Relaxed surfaces of Cu3TiO4 (P2/m)

Miller indices refer to the conventional cell with roughly a = 5.5 Å, b = 3.0 Å, c = 6.0 Å, beta = 108.8°. A slab's termination, or an adsorbate's site, needn't be the most stable one. Unless it was free, the lattice is the bulk crystal's, which may come from another functional.

A (11-1) slab with H added as an adsorbate (36 Cu, 1 H, 48 O and 12 Ti atoms, net moment 1 μB), relaxed in r2SCAN+U with the first 32 atoms held:
97
Lattice="11.8304 0 0 -0.004 12.4463 0 0 0 20.9906" pbc="T T F"
O 9.337 1.572 6.191
O 3.367 1.819 6.2
O 3.366 4.831 6.227
O 9.241 4.801 6.233
O 9.335 7.796 6.191
O 3.365 8.041 6.2
O 9.24 11.024 6.233
O 3.363 11.054 6.228
Cu 2.203 0.183 6.655
Cu 8.182 3.18 6.682
Cu 2.201 6.407 6.655
Cu 8.18 9.402 6.68
Ti 8.366 0.125 6.798
Cu 5.137 1.73 6.784
Cu 11.032 1.772 6.836
Ti 2.44 3.321 6.785
Cu 11.017 4.758 6.807
Ti 8.362 6.349 6.799
Cu 5.134 7.95 6.782
Cu 11.03 7.996 6.836
Ti 2.437 9.544 6.785
Cu 11.014 10.98 6.809
Cu 5.058 5.008 6.886
Cu 5.055 11.233 6.886
O 6.953 1.692 7.146
O 6.95 7.913 7.142
O 0.995 4.787 7.154
O 0.992 11.011 7.156
O 0.98 1.86 7.266
O 6.83 5.058 7.331
O 0.977 8.084 7.268
O 6.828 11.281 7.331
O 8.648 0.044 8.629
O 8.725 6.257 8.627
O 2.734 9.341 8.61
O 2.684 3.274 8.665
O 2.595 0.304 8.829
O 8.491 3.43 8.915
O 2.595 6.471 8.948
O 8.463 9.65 8.867
Cu 10.323 0.234 9.15
Cu 4.409 3.381 9.106
Cu 4.389 0.316 9.197
Cu 7.331 1.861 9.219
Cu 1.373 4.935 9.212
Ti 7.351 4.991 9.247
Cu 4.404 6.539 9.197
Ti 1.426 8.021 9.218
Cu 7.349 8.07 9.214
Cu 4.371 9.58 9.237
Cu 10.264 9.582 9.184
Cu 1.409 11.13 9.174
Ti 7.317 11.2 9.238
Ti 1.514 1.834 9.34
Cu 10.313 3.425 9.292
Cu 10.4 6.376 9.279
O 0.227 9.499 9.496
O 6.182 0.301 9.574
O 6.199 6.528 9.567
O 0.126 0.528 9.744
O 0.295 3.396 9.719
O 6.02 9.865 9.814
O 5.993 3.691 9.857
O 0.26 6.538 9.921
O 1.896 1.559 11.203
O 7.759 5.004 11.227
O 1.869 8.149 11.183
O 1.835 11.202 11.175
O 7.756 11.16 11.234
O 7.651 1.968 11.306
O 7.725 8.212 11.282
Ti 0.404 0.272 11.564
Cu 3.655 1.713 11.619
Cu 9.532 5.169 11.624
Cu 3.671 8.169 11.614
Cu 9.517 8.231 11.639
Ti 6.296 9.723 11.64
Cu 9.56 11.125 11.585
Cu 3.631 11.228 11.581
Cu 9.411 1.745 11.685
Ti 6.287 3.5 11.672
Cu 0.65 9.712 11.715
Cu 6.473 0.412 11.765
Cu 11.341 3.42 11.823
Cu 6.566 6.641 11.79
Ti 0.423 6.756 11.822
O 11.302 11.199 12.129
O 11.156 1.594 12.242
O 5.324 2.028 12.24
O 11.272 5.263 12.219
O 5.388 8.216 12.238
O 5.369 11.239 12.211
O 11.262 8.211 12.256
O 5.488 5.041 12.36
Cu 3.757 5.559 12.463
O 1.971 5.953 12.825
H 1.621 5.21 13.334

A (11-1) slab with H added as an adsorbate (36 Cu, 1 H, 48 O and 12 Ti atoms, net moment 1 μB), relaxed in r2SCAN+U with the first 32 atoms held:
97
Lattice="11.8304 0 0 -0.004 12.4463 0 0 0 20.9906" pbc="T T F"
O 9.337 1.572 6.191
O 3.367 1.819 6.2
O 3.366 4.831 6.227
O 9.241 4.801 6.233
O 9.335 7.796 6.191
O 3.365 8.041 6.2
O 9.24 11.024 6.233
O 3.363 11.054 6.228
Cu 2.203 0.183 6.655
Cu 8.182 3.18 6.682
Cu 2.201 6.407 6.655
Cu 8.18 9.402 6.68
Ti 8.366 0.125 6.798
Cu 5.137 1.73 6.784
Cu 11.032 1.772 6.836
Ti 2.44 3.321 6.785
Cu 11.017 4.758 6.807
Ti 8.362 6.349 6.799
Cu 5.134 7.95 6.782
Cu 11.03 7.996 6.836
Ti 2.437 9.544 6.785
Cu 11.014 10.98 6.809
Cu 5.058 5.008 6.886
Cu 5.055 11.233 6.886
O 6.953 1.692 7.146
O 6.95 7.913 7.142
O 0.995 4.787 7.154
O 0.992 11.011 7.156
O 0.98 1.86 7.266
O 6.83 5.058 7.331
O 0.977 8.084 7.268
O 6.828 11.281 7.331
O 2.804 3.162 8.611
O 8.655 6.207 8.627
O 2.726 9.405 8.615
O 8.619 0.127 8.665
O 2.578 6.502 8.844
O 8.506 9.66 8.824
O 2.572 0.309 8.937
O 8.476 3.372 8.931
Cu 10.347 0.213 9.085
Cu 4.417 9.564 9.096
Ti 1.462 1.873 9.243
Cu 7.256 1.857 9.182
Cu 10.292 3.408 9.167
Cu 1.404 4.938 9.191
Ti 7.296 4.942 9.23
Cu 4.373 6.486 9.192
Cu 10.293 6.486 9.226
Cu 7.361 8.053 9.184
Cu 10.307 9.633 9.193
Cu 1.386 11.188 9.217
Cu 4.39 0.323 9.308
Cu 4.463 3.3 9.295
Ti 1.507 8.042 9.255
Ti 7.367 11.21 9.329
O 0.261 3.383 9.508
O 6.16 6.457 9.544
O 0.28 9.593 9.583
O 6.206 0.317 9.703
O 0.117 6.776 9.773
O 6.025 9.856 9.752
O 0.069 0.616 9.854
O 6.149 3.465 9.945
O 1.837 1.92 11.215
O 7.769 5.044 11.213
O 1.797 5.079 11.23
O 1.912 7.921 11.182
O 7.752 8.115 11.194
O 7.766 10.917 11.214
O 1.655 11.329 11.289
Cu 3.607 2.091 11.621
Cu 3.59 5.102 11.62
Cu 9.574 5.094 11.626
Ti 0.385 6.655 11.599
Cu 3.696 7.954 11.58
Cu 9.548 8.153 11.571
Ti 6.31 9.627 11.573
Ti 0.329 0.467 11.673
Cu 6.572 6.616 11.749
Cu 0.414 9.861 11.675
Cu 3.415 11.086 11.683
Cu 9.505 11.131 11.659
Cu 0.64 3.574 11.765
Ti 6.319 3.664 11.841
Cu 5.355 0.31 11.954
O 11.301 8.195 12.149
O 5.344 2.153 12.234
O 11.304 5.157 12.218
O 5.411 8.1 12.178
O 5.167 10.927 12.223
O 11.381 2.023 12.34
O 5.323 5.111 12.278
O 11.153 11.509 12.296
Cu 9.643 2.51 12.46
O 7.855 2.851 12.846
H 7.504 2.097 13.336

A (11-1) slab with H added as an adsorbate (36 Cu, 1 H, 48 O and 12 Ti atoms, net moment 1 μB), relaxed in r2SCAN+U with the first 32 atoms held:
97
Lattice="11.8304 0 0 -0.004 12.4463 0 0 0 20.9906" pbc="T T F"
O 9.337 1.572 6.191
O 3.367 1.819 6.2
O 3.366 4.831 6.227
O 9.241 4.801 6.233
O 9.335 7.796 6.191
O 3.365 8.041 6.2
O 9.24 11.024 6.233
O 3.363 11.054 6.228
Cu 2.203 0.183 6.655
Cu 8.182 3.18 6.682
Cu 2.201 6.407 6.655
Cu 8.18 9.402 6.68
Ti 8.366 0.125 6.798
Cu 5.137 1.73 6.784
Cu 11.032 1.772 6.836
Ti 2.44 3.321 6.785
Cu 11.017 4.758 6.807
Ti 8.362 6.349 6.799
Cu 5.134 7.95 6.782
Cu 11.03 7.996 6.836
Ti 2.437 9.544 6.785
Cu 11.014 10.98 6.809
Cu 5.058 5.008 6.886
Cu 5.055 11.233 6.886
O 6.953 1.692 7.146
O 6.95 7.913 7.142
O 0.995 4.787 7.154
O 0.992 11.011 7.156
O 0.98 1.86 7.266
O 6.83 5.058 7.331
O 0.977 8.084 7.268
O 6.828 11.281 7.331
O 2.802 3.166 8.614
O 8.655 6.211 8.627
O 2.719 9.396 8.615
O 8.619 0.133 8.667
O 8.488 9.646 8.815
O 2.585 0.308 8.932
O 8.485 3.372 8.932
O 2.561 6.521 8.879
Cu 10.34 0.262 9.097
Ti 1.471 1.863 9.243
Cu 7.271 1.85 9.197
Cu 10.3 3.398 9.177
Cu 1.414 4.939 9.204
Ti 7.299 4.936 9.226
Cu 4.359 6.49 9.203
Cu 10.29 6.484 9.241
Cu 7.343 8.043 9.182
Ti 1.444 8.068 9.237
Cu 4.388 9.584 9.155
Cu 10.285 9.62 9.182
Cu 1.389 11.177 9.21
Cu 4.401 0.319 9.319
Cu 4.466 3.297 9.292
Ti 7.37 11.203 9.332
O 0.27 3.375 9.52
O 6.151 6.447 9.541
O 0.254 9.589 9.534
O 6.215 0.317 9.733
O 0.094 0.572 9.84
O 0.117 6.752 9.8
O 6.02 9.864 9.758
O 6.154 3.457 9.943
O 1.845 1.894 11.214
O 7.771 5.043 11.205
O 1.852 8.041 11.219
O 7.754 8.107 11.201
O 7.801 10.903 11.197
O 1.804 5.083 11.262
O 1.728 11.284 11.282
Cu 3.617 2.072 11.621
Cu 3.595 5.108 11.638
Cu 9.575 5.063 11.617
Ti 0.379 6.608 11.625
Cu 3.653 8.026 11.588
Cu 9.552 8.129 11.588
Ti 6.327 9.618 11.575
Cu 9.561 11.04 11.606
Ti 0.364 0.384 11.656
Cu 6.562 6.614 11.745
Cu 0.554 9.743 11.74
Cu 3.489 11.064 11.673
Cu 0.642 3.525 11.765
Ti 6.332 3.664 11.843
Cu 5.394 0.318 11.925
O 5.351 2.163 12.238
O 11.3 5.101 12.217
O 5.39 8.103 12.152
O 11.296 8.127 12.201
O 11.233 11.356 12.22
O 11.393 1.924 12.335
O 5.332 5.109 12.28
O 5.23 10.936 12.254
Cu 9.662 2.449 12.455
O 7.882 2.844 12.838
H 7.526 2.103 13.344

A (11-1) slab with H added as an adsorbate (36 Cu, 1 H, 48 O and 12 Ti atoms, net moment 1 μB), relaxed in r2SCAN+U with the first 32 atoms held:
97
Lattice="11.8304 0 0 -0.004 12.4463 0 0 0 20.9906" pbc="T T F"
O 9.337 1.572 6.191
O 3.367 1.819 6.2
O 3.366 4.831 6.227
O 9.241 4.801 6.233
O 9.335 7.796 6.191
O 3.365 8.041 6.2
O 9.24 11.024 6.233
O 3.363 11.054 6.228
Cu 2.203 0.183 6.655
Cu 8.182 3.18 6.682
Cu 2.201 6.407 6.655
Cu 8.18 9.402 6.68
Ti 8.366 0.125 6.798
Cu 5.137 1.73 6.784
Cu 11.032 1.772 6.836
Ti 2.44 3.321 6.785
Cu 11.017 4.758 6.807
Ti 8.362 6.349 6.799
Cu 5.134 7.95 6.782
Cu 11.03 7.996 6.836
Ti 2.437 9.544 6.785
Cu 11.014 10.98 6.809
Cu 5.058 5.008 6.886
Cu 5.055 11.233 6.886
O 6.953 1.692 7.146
O 6.95 7.913 7.142
O 0.995 4.787 7.154
O 0.992 11.011 7.156
O 0.98 1.86 7.266
O 6.83 5.058 7.331
O 0.977 8.084 7.268
O 6.828 11.281 7.331
O 8.648 0.044 8.629
O 8.723 6.258 8.627
O 2.728 9.338 8.614
O 2.69 3.274 8.663
O 2.585 0.307 8.83
O 8.489 3.429 8.922
O 8.458 9.648 8.867
O 2.585 6.468 8.951
Cu 10.319 0.266 9.148
Cu 4.417 3.346 9.107
Cu 4.377 0.324 9.197
Cu 7.329 1.858 9.221
Cu 1.366 4.94 9.204
Ti 7.349 4.991 9.247
Cu 4.396 6.54 9.201
Ti 1.413 8.028 9.216
Cu 7.343 8.07 9.211
Cu 4.364 9.576 9.244
Cu 10.259 9.579 9.186
Cu 1.414 11.142 9.177
Ti 7.315 11.203 9.238
Ti 1.492 1.861 9.346
Cu 10.309 3.419 9.301
Cu 10.394 6.376 9.284
O 0.224 9.505 9.498
O 6.174 0.299 9.575
O 6.193 6.529 9.567
O 0.294 3.39 9.671
O 0.12 0.531 9.759
O 6.015 9.867 9.811
O 5.993 3.693 9.858
O 0.256 6.535 9.924
O 1.89 1.568 11.206
O 7.761 5.01 11.223
O 1.863 8.145 11.187
O 1.835 11.208 11.189
O 7.757 11.157 11.229
O 7.651 1.959 11.303
O 7.724 8.213 11.285
Ti 0.41 0.274 11.573
Cu 3.65 1.716 11.613
Cu 9.534 5.178 11.622
Cu 3.666 8.166 11.615
Cu 9.517 8.228 11.64
Ti 6.296 9.715 11.635
Cu 9.56 11.131 11.581
Cu 3.633 11.226 11.588
Cu 9.412 1.734 11.69
Ti 6.29 3.494 11.67
Cu 0.648 9.713 11.717
Cu 6.47 0.404 11.763
Cu 6.566 6.637 11.788
Ti 0.422 6.752 11.82
Cu 11.295 3.417 12.03
O 11.302 11.2 12.126
O 5.321 2.026 12.233
O 11.271 5.258 12.241
O 5.384 8.213 12.235
O 5.373 11.234 12.213
O 11.154 1.589 12.278
O 11.262 8.206 12.257
O 5.495 5.037 12.362
Cu 3.762 5.554 12.449
O 1.974 5.938 12.81
H 1.617 5.2 13.32

A (11-1) slab with H added as an adsorbate (36 Cu, 1 H, 48 O and 12 Ti atoms, net moment 1 μB), relaxed in r2SCAN+U with the first 32 atoms held:
97
Lattice="11.8304 0 0 -0.004 12.4463 0 0 0 20.9906" pbc="T T F"
O 9.337 1.572 6.191
O 3.367 1.819 6.2
O 3.366 4.831 6.227
O 9.241 4.801 6.233
O 9.335 7.796 6.191
O 3.365 8.041 6.2
O 9.24 11.024 6.233
O 3.363 11.054 6.228
Cu 2.203 0.183 6.655
Cu 8.182 3.18 6.682
Cu 2.201 6.407 6.655
Cu 8.18 9.402 6.68
Ti 8.366 0.125 6.798
Cu 5.137 1.73 6.784
Cu 11.032 1.772 6.836
Ti 2.44 3.321 6.785
Cu 11.017 4.758 6.807
Ti 8.362 6.349 6.799
Cu 5.134 7.95 6.782
Cu 11.03 7.996 6.836
Ti 2.437 9.544 6.785
Cu 11.014 10.98 6.809
Cu 5.058 5.008 6.886
Cu 5.055 11.233 6.886
O 6.953 1.692 7.146
O 6.95 7.913 7.142
O 0.995 4.787 7.154
O 0.992 11.011 7.156
O 0.98 1.86 7.266
O 6.83 5.058 7.331
O 0.977 8.084 7.268
O 6.828 11.281 7.331
O 2.804 3.167 8.614
O 8.65 6.211 8.629
O 2.718 9.397 8.615
O 8.619 0.133 8.668
O 8.484 9.648 8.816
O 2.583 0.306 8.936
O 8.483 3.375 8.934
O 2.559 6.516 8.876
Cu 10.34 0.269 9.097
Ti 1.476 1.864 9.242
Cu 7.267 1.854 9.192
Cu 10.3 3.4 9.176
Cu 1.41 4.939 9.202
Ti 7.291 4.939 9.226
Cu 4.356 6.485 9.206
Cu 7.346 8.048 9.185
Ti 1.448 8.063 9.238
Cu 4.382 9.611 9.161
Cu 10.281 9.625 9.185
Cu 1.386 11.175 9.212
Cu 4.396 0.315 9.324
Cu 4.466 3.302 9.293
Cu 10.282 6.482 9.253
Ti 7.357 11.215 9.333
O 0.271 3.376 9.521
O 6.148 6.451 9.545
O 0.252 9.587 9.54
O 6.211 0.317 9.711
O 0.092 0.582 9.839
O 0.113 6.75 9.795
O 6.017 9.865 9.766
O 6.154 3.453 9.945
O 1.853 1.897 11.212
O 7.77 5.044 11.209
O 1.862 8.024 11.207
O 7.755 8.109 11.208
O 7.789 10.911 11.2
O 1.804 5.085 11.265
O 1.724 11.284 11.278
Cu 3.625 2.068 11.621
Cu 3.597 5.109 11.637
Cu 9.574 5.066 11.622
Ti 0.38 6.605 11.619
Cu 3.661 8.019 11.586
Cu 9.554 8.126 11.589
Ti 6.328 9.616 11.581
Cu 9.55 11.051 11.604
Ti 0.366 0.389 11.652
Cu 6.565 6.611 11.747
Cu 0.54 9.748 11.732
Cu 3.487 11.06 11.67
Cu 0.646 3.526 11.766
Ti 6.336 3.655 11.842
Cu 5.383 0.312 12.009
O 11.3 5.102 12.218
O 5.394 8.097 12.158
O 11.301 8.129 12.196
O 11.224 11.369 12.212
O 11.399 1.93 12.337
O 5.356 2.154 12.251
O 5.334 5.101 12.279
O 5.226 10.93 12.268
Cu 9.669 2.455 12.451
O 7.887 2.848 12.84
H 7.536 2.115 13.361

A (11-1) slab (36 Cu, 48 O and 12 Ti atoms), relaxed in r2SCAN+U with the first 32 atoms held:
96
Lattice="11.8304 0 0 -0.004 12.4463 0 0 0 20.9906" pbc="T T F"
O 9.337 1.572 6.191
O 3.367 1.819 6.2
O 3.366 4.831 6.227
O 9.241 4.801 6.233
O 9.335 7.796 6.191
O 3.365 8.041 6.2
O 9.24 11.024 6.233
O 3.363 11.054 6.228
Cu 2.203 0.183 6.655
Cu 8.182 3.18 6.682
Cu 2.201 6.407 6.655
Cu 8.18 9.402 6.68
Ti 8.366 0.125 6.798
Cu 5.137 1.73 6.784
Cu 11.032 1.772 6.836
Ti 2.44 3.321 6.785
Cu 11.017 4.758 6.807
Ti 8.362 6.349 6.799
Cu 5.134 7.95 6.782
Cu 11.03 7.996 6.836
Ti 2.437 9.544 6.785
Cu 11.014 10.98 6.809
Cu 5.058 5.008 6.886
Cu 5.055 11.233 6.886
O 6.953 1.692 7.146
O 6.95 7.913 7.142
O 0.995 4.787 7.154
O 0.992 11.011 7.156
O 0.98 1.86 7.266
O 6.83 5.058 7.331
O 0.977 8.084 7.268
O 6.828 11.281 7.331
O 8.654 0.035 8.628
O 8.74 6.247 8.628
O 2.739 9.351 8.6
O 2.657 3.293 8.683
O 2.613 0.295 8.834
O 8.495 3.424 8.905
O 2.623 6.479 8.93
O 8.465 9.641 8.868
Cu 10.337 0.258 9.112
Cu 4.386 3.381 9.136
Cu 4.407 0.316 9.194
Cu 7.341 1.854 9.222
Cu 10.321 3.411 9.236
Ti 7.347 4.986 9.238
Cu 4.424 6.561 9.201
Ti 1.413 8.012 9.237
Cu 7.375 8.064 9.229
Cu 4.385 9.54 9.232
Cu 10.263 9.575 9.159
Cu 1.406 11.101 9.166
Ti 7.315 11.189 9.236
Ti 1.559 1.79 9.325
Cu 1.406 4.943 9.254
Cu 10.432 6.352 9.266
O 0.215 9.513 9.471
O 6.192 0.295 9.576
O 6.22 6.533 9.576
O 0.142 0.513 9.724
O 0.278 3.403 9.79
O 5.993 3.68 9.842
O 6.036 9.834 9.811
O 0.304 6.496 9.907
O 1.891 8.26 11.103
O 1.902 1.547 11.192
O 7.74 4.992 11.225
O 1.834 11.201 11.181
O 7.76 11.162 11.226
O 7.666 1.947 11.302
O 7.78 8.208 11.335
Ti 0.42 0.233 11.539
Cu 3.661 1.698 11.605
Cu 9.497 5.172 11.619
Cu 3.673 8.142 11.6
Ti 6.318 9.675 11.64
Cu 9.558 11.139 11.591
Cu 3.638 11.203 11.582
Cu 9.425 1.712 11.674
Cu 11.47 3.407 11.714
Ti 6.278 3.473 11.664
Cu 9.59 8.199 11.692
Cu 0.654 9.69 11.724
Cu 6.491 0.371 11.766
Cu 6.58 6.608 11.801
Ti 0.542 6.645 11.866
O 11.301 11.192 12.124
O 11.182 1.611 12.191
O 5.337 1.98 12.221
O 11.218 5.2 12.156
O 5.402 8.173 12.217
O 5.38 11.193 12.204
O 11.348 8.18 12.27
O 5.484 4.995 12.361
Cu 3.741 5.51 12.384
O 2.028 5.989 12.543

A (11-1) slab (60 Cu, 80 O and 20 Ti atoms), relaxed in r2SCAN+U:
160
Lattice="11.8304 0 0 -0.004 12.4463 0 0 0 25.9781" pbc="T T F"
O 9.373 1.718 7.528
O 3.439 1.802 7.516
O 3.457 4.834 7.527
O 9.356 4.909 7.515
O 9.371 7.941 7.528
O 3.437 8.025 7.517
O 3.455 11.057 7.527
O 9.354 11.132 7.516
Cu 2.301 0.179 7.952
Cu 8.215 3.286 7.955
Cu 2.299 6.402 7.953
Cu 8.213 9.509 7.955
Ti 8.46 0.206 8.107
Cu 5.197 1.722 8.085
Cu 11.085 1.848 8.133
Ti 2.54 3.324 8.109
Cu 11.114 4.831 8.085
Cu 5.169 4.962 8.133
Ti 8.458 6.429 8.107
Cu 5.194 7.945 8.085
Cu 11.083 8.071 8.133
Ti 2.538 9.548 8.109
Cu 11.112 11.054 8.086
Cu 5.167 11.186 8.133
O 7.003 1.703 8.436
O 1.089 4.818 8.44
O 7.001 7.927 8.435
O 1.087 11.041 8.44
O 1.056 1.86 8.491
O 6.971 4.972 8.489
O 1.053 8.084 8.491
O 6.968 11.196 8.489
O 8.709 0.028 9.924
O 2.792 3.141 9.925
O 8.707 6.252 9.923
O 2.79 9.365 9.926
O 2.684 0.282 10.128
O 8.595 3.399 10.127
O 2.682 6.505 10.128
O 8.592 9.622 10.127
Ti 1.487 1.734 10.448
Ti 7.389 4.855 10.449
Ti 1.485 7.958 10.448
Ti 7.387 11.078 10.449
Cu 4.485 0.252 10.535
Cu 10.362 0.327 10.504
Cu 7.406 1.828 10.47
Cu 4.442 3.448 10.511
Cu 10.393 3.368 10.539
Cu 1.483 4.933 10.485
Cu 4.483 6.475 10.535
Cu 10.36 6.55 10.503
Cu 7.404 8.051 10.47
Cu 10.391 9.591 10.539
Cu 4.44 9.671 10.51
Cu 1.482 11.156 10.485
O 6.274 0.272 10.987
O 0.354 3.376 10.984
O 6.272 6.495 10.986
O 0.351 9.599 10.984
O 0.175 0.533 11.129
O 6.088 3.645 11.131
O 0.173 6.757 11.128
O 6.086 9.868 11.131
O 2.027 1.715 12.352
O 7.941 4.826 12.351
O 2.025 7.938 12.352
O 7.939 11.049 12.352
O 7.804 1.958 12.47
O 1.888 5.08 12.474
O 7.802 8.181 12.47
O 1.886 11.303 12.474
Ti 0.714 0.438 12.991
Cu 6.637 0.419 12.997
Cu 3.682 1.982 12.989
Cu 9.597 1.982 12.989
Cu 0.727 3.545 12.981
Ti 6.65 3.527 12.987
Cu 3.681 5.094 12.989
Cu 9.596 5.095 12.989
Cu 6.635 6.643 12.997
Ti 0.712 6.661 12.991
Cu 3.68 8.206 12.989
Cu 9.595 8.206 12.989
Cu 0.725 9.769 12.981
Ti 6.648 9.75 12.987
Cu 3.679 11.317 12.989
Cu 9.594 11.317 12.989
O 11.39 2.007 13.508
O 5.474 5.108 13.504
O 11.388 8.23 13.508
O 5.472 11.331 13.504
O 5.338 2.25 13.626
O 11.251 5.362 13.626
O 5.336 8.473 13.626
O 11.249 11.586 13.627
O 1.276 0.32 14.847
O 7.189 3.431 14.85
O 1.274 6.543 14.847
O 7.187 9.654 14.85
O 7.011 0.589 14.994
O 1.09 3.693 14.991
O 7.009 6.812 14.994
O 1.089 9.916 14.992
Cu 8.801 0.597 15.439
Cu 2.879 3.713 15.443
Cu 8.799 6.82 15.439
Cu 2.878 9.936 15.443
Cu 2.922 0.517 15.468
Cu 11.788 2.136 15.508
Ti 5.877 2.231 15.53
Cu 8.832 3.638 15.475
Cu 5.879 5.255 15.493
Ti 11.804 5.333 15.529
Cu 2.92 6.741 15.468
Cu 11.787 8.36 15.508
Ti 5.875 8.454 15.53
Cu 8.83 9.861 15.475
Cu 5.877 11.478 15.493
Ti 11.801 11.557 15.529
O 4.68 3.683 15.85
O 4.678 9.906 15.85
O 10.6 0.566 15.851
O 10.598 6.789 15.851
O 4.572 0.823 16.053
O 10.486 3.937 16.054
O 4.57 7.046 16.052
O 10.484 10.16 16.055
O 6.309 2.104 17.487
O 0.361 2.261 17.543
O 0.392 5.215 17.489
O 6.273 5.37 17.538
O 6.307 8.327 17.487
O 0.359 8.485 17.543
O 0.39 11.439 17.489
O 6.271 11.593 17.538
Cu 8.109 2.117 17.845
Cu 2.193 5.225 17.845
Cu 8.107 8.34 17.845
Cu 2.191 11.449 17.845
Ti 4.824 0.641 17.869
Cu 2.168 2.243 17.893
Ti 10.735 3.759 17.871
Cu 8.079 5.357 17.892
Ti 4.822 6.863 17.869
Cu 2.166 8.466 17.893
Ti 10.733 9.982 17.871
Cu 8.077 11.58 17.893
Cu 10.979 0.679 18.023
Cu 5.063 3.785 18.026
Cu 10.977 6.902 18.023
Cu 5.061 10.009 18.025
O 9.821 2.246 18.45
O 3.925 2.163 18.462
O 9.837 5.279 18.463
O 3.905 5.354 18.451
O 3.924 8.386 18.461
O 9.819 8.47 18.45
O 9.834 11.502 18.463
O 3.903 11.577 18.451

A (100) slab (24 Cu, 32 O and 8 Ti atoms), relaxed in r2SCAN+U with the first 32 atoms held:
64
Lattice="8.4148 0 0 0.0898 8.4271 0 0 0 23.3305" pbc="T T F"
O 2.923 0.806 10.274
O 0.829 2.925 10.274
O 7.175 5.019 10.274
O 5.082 7.138 10.274
Ti 4.852 0.643 10.52
Cu 7.997 1.675 10.538
Cu 5.916 3.781 10.538
Ti 0.689 4.856 10.52
Cu 3.834 5.888 10.538
Cu 1.753 7.995 10.538
Ti 2.727 2.706 10.556
Ti 6.979 6.92 10.556
O 6.749 0.424 10.802
O 4.656 2.543 10.802
O 2.587 4.638 10.802
O 0.494 6.757 10.802
O 4.585 0.379 12.528
O 2.506 2.488 12.541
O 0.423 4.593 12.528
O 6.758 6.702 12.541
Cu 6.485 0.198 13.127
Cu 1.245 1.242 13.127
Cu 4.421 2.286 13.127
Cu 7.579 3.349 13.127
Cu 2.322 4.412 13.127
Cu 5.498 5.456 13.127
Cu 0.258 6.5 13.127
Cu 3.416 7.563 13.127
O 6.32 2.105 13.726
O 4.237 4.21 13.713
O 2.158 6.319 13.726
O 8.489 8.423 13.713
O 1.219 1.265 7.6
O 7.614 3.333 7.603
O 5.471 5.478 7.6
O 3.451 7.546 7.603
Cu 3.097 0.999 7.948
Cu 7.349 5.212 7.948
Cu 1.043 3.114 7.964
Cu 5.296 7.328 7.964
Cu 8.386 0.07 8.121
Cu 6.409 2.093 8.117
Cu 4.223 4.284 8.121
Cu 2.247 6.307 8.117
O 5.084 0.835 8.526
O 2.958 2.968 8.534
O 0.921 5.049 8.526
O 7.211 7.181 8.534
Ti 6.274 2.061 15.57
Ti 4.185 4.16 15.557
Ti 2.112 6.274 15.57
Ti 8.437 8.373 15.557
Cu 3.057 0.96 15.771
Cu 0.978 3.065 15.772
Cu 7.309 5.174 15.771
Cu 5.231 7.279 15.772
O 6.418 0.122 15.873
O 4.337 2.228 15.87
O 2.256 4.335 15.873
O 0.174 6.441 15.87
O 8.13 1.809 16.058
O 6.044 3.92 16.059
O 3.968 6.022 16.058
O 1.882 8.133 16.059
